Relaxed structures from a DFT study of an O vacancy near the interface of Si2N2O on Si(001)

They can include metastable forms and reference structures, such as a clean host or a free molecule. Learned potentials proposed many of the starting structures, and made any amorphous part.

A periodic cell (H16N100O49Si322), relaxed in HSE06:
487
Lattice="11.5491 11.5491 0 -11.5491 11.5491 0 -0.0578 0.2343 28.0609" pbc="T T T"
O -4.193 7.483 0.101
O 7.359 7.512 0.096
N 11.271 11.581 0.068
N -0.228 11.785 0.165
N -8.058 14.833 0.371
N 3.503 14.872 0.371
Si -2.048 3.901 0.725
Si -5.003 11.503 0.67
Si 6.519 11.485 0.671
Si -2.038 15.461 0.732
Si -10.226 11.811 0.82
Si -5.651 7.623 0.872
Si 5.892 7.623 0.852
Si 1.358 7.746 0.909
Si 9.679 11.602 0.946
Si 1.374 11.878 0.892
Si 5.097 15.239 0.946
Si 1.381 19.297 0.927
Si -1.078 7.797 1.012
Si -1.849 11.655 0.976
Si -6.468 15.214 0.954
Si -1.053 19.344 1.034
Si 2.069 3.99 1.138
Si 2.08 15.562 1.147
Si -9.66 9.794 2.04
Si 1.888 9.796 2.036
Si -1.927 5.857 2.095
Si -5.587 9.648 2.089
Si 5.949 9.636 2.094
Si -5.745 13.338 2.135
Si 5.811 13.348 2.12
Si -1.925 17.408 2.101
Si -2.01 2.029 2.224
Si 5.582 5.701 2.186
Si 5.59 17.254 2.204
Si -1.796 9.679 2.25
Si -2.022 13.608 2.257
Si -1.811 21.214 2.266
Si 1.629 2.031 2.362
Si 1.917 5.956 2.363
Si 1.67 13.626 2.416
Si 1.927 17.514 2.381
Si -7.653 9.757 3.373
Si 3.889 9.751 3.376
Si -3.904 5.804 3.459
Si -7.779 13.435 3.465
Si 3.803 13.458 3.489
Si -3.913 17.354 3.454
Si -0.076 5.765 3.603
Si -3.767 9.616 3.567
Si 7.768 9.604 3.575
Si 0.087 9.743 3.615
Si -3.924 13.533 3.6
Si 7.638 13.521 3.579
Si -0.073 17.319 3.61
Si 0.084 21.295 3.617
Si -0.197 2.025 3.736
Si 3.821 5.922 3.687
Si -0.191 13.586 3.748
Si 3.83 17.473 3.703
Si -7.73 15.411 4.848
Si -3.871 3.92 4.894
Si -3.869 7.702 4.913
Si -0.02 7.759 4.914
Si -7.688 7.897 4.915
Si 3.856 7.89 4.913
Si -7.73 11.585 4.888
Si -3.851 11.575 4.914
Si 3.824 11.586 4.887
Si 7.695 11.572 4.909
Si 3.834 15.421 4.872
Si -3.881 15.48 4.904
Si -3.877 19.242 4.919
Si -0.021 19.312 4.919
Si -0.073 3.931 5.045
Si -0.038 11.618 5.014
Si 11.508 11.617 5.016
Si -0.073 15.489 5.056
Si -5.819 15.473 6.239
Si 5.748 15.474 6.246
Si -2.005 3.926 6.336
Si 1.926 3.885 6.266
Si -1.948 7.746 6.296
Si -5.784 7.8 6.298
Si 1.917 7.781 6.271
Si 5.757 7.794 6.3
Si -9.629 11.613 6.299
Si -5.797 11.606 6.253
Si -1.971 11.59 6.336
Si 1.923 11.615 6.297
Si 5.754 11.605 6.254
Si 9.574 11.588 6.335
Si 1.929 15.438 6.274
Si -2.009 15.48 6.341
Si -1.951 19.294 6.297
Si 1.919 19.333 6.272
Si 1.934 5.819 7.608
Si 5.725 5.83 7.631
Si -5.792 13.553 7.608
Si 5.76 13.551 7.611
Si 1.936 17.373 7.611
Si 5.735 17.384 7.631
Si -1.965 5.834 7.686
Si -5.791 9.721 7.663
Si -1.974 9.671 7.685
Si 1.895 9.694 7.656
Si 5.758 9.718 7.662
Si 9.572 9.67 7.686
Si -9.628 13.54 7.652
Si -1.969 13.539 7.668
Si 1.921 13.54 7.654
Si 9.58 13.537 7.668
Si -1.966 17.386 7.691
Si 1.894 21.243 7.66
Si -0.02 1.996 8.996
Si -3.901 5.83 9.024
Si 0.007 5.795 8.979
Si 3.817 5.813 9.012
Si -7.723 9.713 9.019
Si -0.022 9.688 9.02
Si 3.826 9.713 9.018
Si -0.02 13.546 8.997
Si -7.704 13.568 8.994
Si -3.895 13.552 9.012
Si 3.846 13.569 8.994
Si 7.655 13.55 9.014
Si 0.007 17.346 8.981
Si -3.907 17.377 9.023
Si 3.823 17.363 9.01
Si -0.024 21.236 9.021
Si -3.894 9.719 9.052
Si 7.653 9.717 9.053
Si 0.004 7.718 10.319
Si 3.823 7.752 10.328
Si 0.003 19.267 10.321
Si 3.825 19.301 10.329
Si -0.02 0.09 10.364
Si -0.008 3.896 10.397
Si -3.905 7.761 10.355
Si 7.64 7.76 10.356
Si -0.019 11.64 10.364
Si -7.714 11.672 10.367
Si -3.891 11.665 10.407
Si 3.836 11.672 10.367
Si 7.658 11.663 10.408
Si -3.89 15.449 10.412
Si -0.008 15.446 10.398
Si 7.659 15.448 10.411
Si -7.735 15.451 10.416
Si 3.815 15.452 10.415
Si -1.936 7.726 11.632
Si -1.938 19.274 11.633
Si -5.829 7.726 11.704
Si 5.718 7.726 11.705
Si 1.916 7.757 11.69
Si -9.638 11.711 11.722
Si -1.937 11.654 11.726
Si 1.911 11.711 11.722
Si 9.612 11.652 11.726
Si 1.916 19.306 11.69
Si -1.939 3.891 11.761
Si 1.892 3.897 11.814
Si -5.823 11.676 11.772
Si 5.726 11.675 11.773
Si -5.817 15.432 11.79
Si -1.94 15.441 11.762
Si 1.892 15.447 11.814
Si 5.732 15.43 11.79
Si -1.922 9.653 12.944
Si -1.925 21.201 12.945
Si -9.644 9.739 12.952
Si -5.853 9.676 12.986
Si 1.907 9.74 12.951
Si 5.695 9.675 12.988
Si -1.974 5.859 13.056
Si 1.921 5.872 13.112
Si -5.804 17.368 13.113
Si -1.975 17.409 13.058
Si 1.919 17.421 13.113
Si 5.745 17.367 13.11
Si -1.895 1.98 13.177
Si -1.895 13.531 13.177
Si -9.662 13.544 13.261
Si 1.887 13.544 13.261
Si -5.83 13.56 13.253
Si 5.719 13.559 13.253
Si -3.879 9.544 14.201
Si 7.669 9.542 14.205
Si -7.777 9.696 14.336
Si 3.772 9.696 14.339
Si 0.002 9.827 14.276
Si -0.001 21.374 14.278
Si -0.055 5.994 14.386
Si -0.058 17.544 14.389
Si -3.874 5.781 14.461
Si 3.851 5.804 14.506
Si -3.818 13.493 14.525
Si 7.731 13.488 14.524
Si -3.874 17.333 14.466
Si 3.85 17.353 14.504
Si -0.034 2.04 14.689
Si -7.76 13.534 14.705
Si 3.787 13.533 14.705
Si -0.035 13.591 14.69
Si -3.888 11.369 15.588
Si 7.66 11.365 15.592
Si -3.945 7.753 15.728
Si 3.778 7.805 15.723
Si -0.018 8.001 15.664
Si -3.945 19.303 15.736
Si 3.775 19.354 15.719
Si -0.026 19.55 15.67
Si 0.002 4.193 15.845
Si -0.002 15.743 15.85
Si -3.736 3.895 15.894
Si -7.751 11.439 15.906
Si 3.795 11.439 15.909
Si -0.107 11.494 15.94
Si -3.735 15.448 15.899
Si -0.109 23.042 15.941
Si 3.809 4.005 16.08
Si 3.803 15.554 16.077
Si -1.991 8.229 16.906
Si -5.701 10.69 16.89
Si 5.845 10.687 16.893
Si -1.995 19.781 16.922
Si 1.855 7.867 17.084
Si -5.894 8.177 17.054
Si 5.656 8.176 17.063
Si 1.851 19.415 17.082
Si -2.18 11.124 17.16
Si 9.368 11.121 17.166
Si -5.652 15.224 17.23
Si 5.891 15.218 17.219
Si -1.819 4.432 17.306
Si 1.802 4.644 17.322
Si -9.717 11.102 17.259
Si 1.831 11.103 17.265
Si -1.822 15.987 17.315
Si 1.798 16.193 17.325
N 1.691 6.303 18.026
N 1.909 9.445 17.984
N -2.442 9.596 18.042
O -2.258 12.554 18.003
O 9.284 12.558 17.997
N 1.682 17.853 18.027
N 1.907 20.994 17.979
N 9.107 9.6 18.06
H -1.492 3.36 18.268
N -5.459 13.747 18.258
N 6.08 13.744 18.252
H -1.5 14.912 18.274
O -6.221 7.26 18.418
O 5.334 7.262 18.43
O 1.501 3.497 18.477
Si -1.773 6.591 18.459
O 1.498 15.047 18.481
Si -1.775 18.147 18.478
N -9.606 12.205 18.606
N 1.94 12.207 18.611
N -5.238 16.242 18.629
N 6.302 16.239 18.615
Si -5.387 12.049 18.72
Si 6.155 12.049 18.721
N -3.279 7.166 19.088
N -3.276 18.724 19.116
Si 1.735 2.206 19.417
Si 5.511 5.98 19.433
Si 1.733 13.757 19.423
Si 5.503 17.524 19.415
Si -3.238 8.86 19.471
Si 8.318 8.868 19.501
Si -2.696 13.01 19.484
Si 8.847 13.015 19.477
Si -4.904 14.809 19.505
Si 6.638 14.81 19.495
N -0.519 7.044 19.64
N -6.682 11.216 19.596
N 4.863 11.216 19.602
Si 1.126 6.555 19.681
Si 1.669 9.45 19.69
Si -8.225 11.891 19.707
Si 3.32 11.892 19.715
Si 1.119 18.108 19.682
N -0.523 18.602 19.656
Si 1.668 21.002 19.684
H -3.638 6.687 19.907
O -4.72 9.399 19.926
O 6.832 9.406 19.945
N -4.05 12.034 19.872
N 7.493 12.043 19.87
N 8.243 14.575 19.947
H -3.629 18.245 19.938
N 4.119 5.132 20.003
O 0.095 9.648 20.04
N -8.173 13.599 19.962
N 3.373 13.601 19.969
N -3.302 14.568 19.963
N 4.11 16.683 19.992
O 0.096 21.203 20.041
N 2.122 7.905 20.342
N 2.117 19.456 20.335
O -1.423 12.724 20.442
O 10.121 12.729 20.433
N -9.005 10.619 20.606
N 2.535 10.624 20.613
Si -0.695 8.396 20.72
Si -6.026 10.019 20.742
Si -7.426 14.961 20.659
Si 4.12 14.966 20.658
Si -0.689 19.957 20.739
N 1.352 5.312 20.782
O -5.28 6.473 20.822
O 6.268 6.487 20.844
Si 5.524 10.028 20.755
O -5.836 14.664 20.841
O 5.711 14.67 20.836
N 1.347 16.863 20.78
N 0.81 2.491 20.926
N -2.31 8.802 20.935
N 0.81 14.045 20.937
N -2.303 20.362 20.97
Si 3.007 5.471 21.244
Si 3.003 17.025 21.237
N -6.807 8.594 21.422
N 4.744 8.609 21.447
Si -0.705 2.075 21.577
Si -4.054 11.891 21.588
Si 7.49 11.907 21.586
Si -0.702 13.622 21.587
Si -3.113 3.281 21.659
Si -3.113 14.814 21.677
O -1.502 3.504 21.765
Si 1.344 3.897 21.782
Si 3.093 8.131 21.808
O -1.504 15.046 21.782
Si 1.345 15.455 21.79
Si 3.092 19.682 21.795
N 3.061 3.873 21.875
N 3.062 15.432 21.875
N -5.523 11.144 21.985
N 6.027 11.157 21.992
H -3.845 4.46 22.096
Si -5.635 7.452 22.098
Si 5.925 7.473 22.122
H -3.852 15.987 22.125
O -0.035 8.172 22.189
O -0.013 19.746 22.204
Si -9.121 10.773 22.28
Si 2.424 10.774 22.288
N -2.839 10.982 22.34
N 8.711 11.009 22.337
N 3.087 6.58 22.513
Si -2.859 9.298 22.476
Si 8.709 9.333 22.518
N -3.507 13.321 22.483
N 8.032 13.345 22.473
N 3.074 18.135 22.506
N -4.372 8.473 22.735
O -7.937 11.722 22.742
O 3.612 11.72 22.743
N 7.193 8.499 22.767
O -10.477 11.423 22.811
O 1.083 11.435 22.843
N -8.942 9.251 22.983
N 2.583 9.25 22.989
N -0.803 1.431 23.197
Si -6.414 11.879 23.221
Si 5.132 11.88 23.23
N -0.796 12.974 23.206
N 0.796 4.255 23.424
Si -2.409 12.271 23.403
Si 9.123 12.297 23.4
N -6.398 13.589 23.386
N 5.161 13.59 23.393
H -5.53 14.104 23.397
H 6.035 14.095 23.401
N 0.803 15.833 23.436
N -6.162 6.399 23.467
N 5.396 6.424 23.495
H -4.751 8.801 23.622
H 6.796 8.845 23.64
Si -0.459 8.066 23.749
Si -0.43 19.669 23.77
Si 0.792 1.064 23.875
O -3.603 6.051 23.874
N -1.814 9.133 23.913
Si 0.812 12.645 23.885
O -3.58 17.622 23.877
Si 3.789 5.97 23.994
N -1.027 6.494 23.956
N -9.381 13.666 23.975
N 2.188 13.697 23.955
Si 3.779 17.533 23.986
N -1.003 18.094 23.979
N -1.752 20.768 23.953
Si -7.704 14.147 24.298
Si 3.862 14.167 24.299
N 3.477 4.311 24.438
Si -0.241 5.09 24.415
N 3.491 15.877 24.44
Si -0.223 16.681 24.43
Si -5.022 5.988 24.622
Si 2.178 9.345 24.644
Si -4.991 17.62 24.646
Si 2.242 20.919 24.644
Si 1.869 3.685 24.678
Si 1.884 15.249 24.673
Si -2.346 5.933 24.839
N 0.873 8.194 24.844
N -6.118 11.374 24.817
N 5.398 11.364 24.828
Si -2.327 17.519 24.849
H -9.662 10.734 24.904
H 1.736 10.675 24.942
N -3.018 11.587 24.907
N 8.494 11.605 24.892
N 0.895 19.816 24.878
N -1.677 4.349 25.028
N -1.662 15.933 25.031
H -6.303 10.433 25.134
H 5.178 10.427 25.136
Si -2.337 10.052 25.277
O -5.003 16.149 25.324
O 6.538 16.051 25.264
N 3.213 6.786 25.406
Si 9.373 10.179 25.364
O -11.056 12.136 25.403
O 0.565 12.274 25.447
N 3.21 18.356 25.399
O 6.524 7.31 25.715
O 3.43 9.298 25.748
N 0.703 5.494 25.849
O -5.108 7.151 25.764
O -8.066 9.302 25.757
Si 1.517 6.963 25.866
N 0.695 17.094 25.874
Si 1.522 18.554 25.881
N -7.435 13.621 25.964
N 4.107 13.634 25.967
O -3.45 9.201 26.116
Si 5.398 12.537 26.073
Si -6.119 12.555 26.059
N -4.678 13.548 26.125
O -2.642 6.683 26.249
O 8.311 9.274 26.245
N 6.836 13.525 26.155
N 1.617 3.209 26.337
O -1.132 10.507 26.277
N -1.75 13.311 26.322
N 9.779 13.283 26.333
N 1.631 14.802 26.338
O -2.619 18.25 26.267
Si 10.844 11.877 26.437
Si -3.289 12.56 26.363
Si 8.23 12.558 26.366
Si -1.786 3.423 26.454
Si -0.574 12.043 26.538
Si -1.778 15.005 26.454
Si -3.843 7.72 26.606
Si -4.664 15.208 26.624
Si 6.871 15.187 26.619
Si -3.764 19.35 26.621
Si 3.537 7.942 26.652
Si 3.561 19.493 26.659
Si -8.626 13.949 27.141
Si 2.931 13.988 27.149
Si 0.799 4.399 27.253
Si 0.806 15.983 27.261
N -3.176 3.877 27.375
N 1.978 7.65 27.39
N -3.164 15.445 27.383
N 2.001 19.22 27.404
O -6.087 11.699 27.454
O 5.421 11.676 27.465
O -5.759 15.748 27.635
O 5.794 15.789 27.619
N -0.761 3.986 27.698
O -6.832 7.997 27.747
O 4.708 7.998 27.726
H -1.536 8.166 27.66
N -0.751 15.549 27.705
H -1.484 19.728 27.673
O -9.177 12.522 27.757
O 2.393 12.57 27.792
N 8.114 11.832 27.99
N -3.408 11.864 27.999
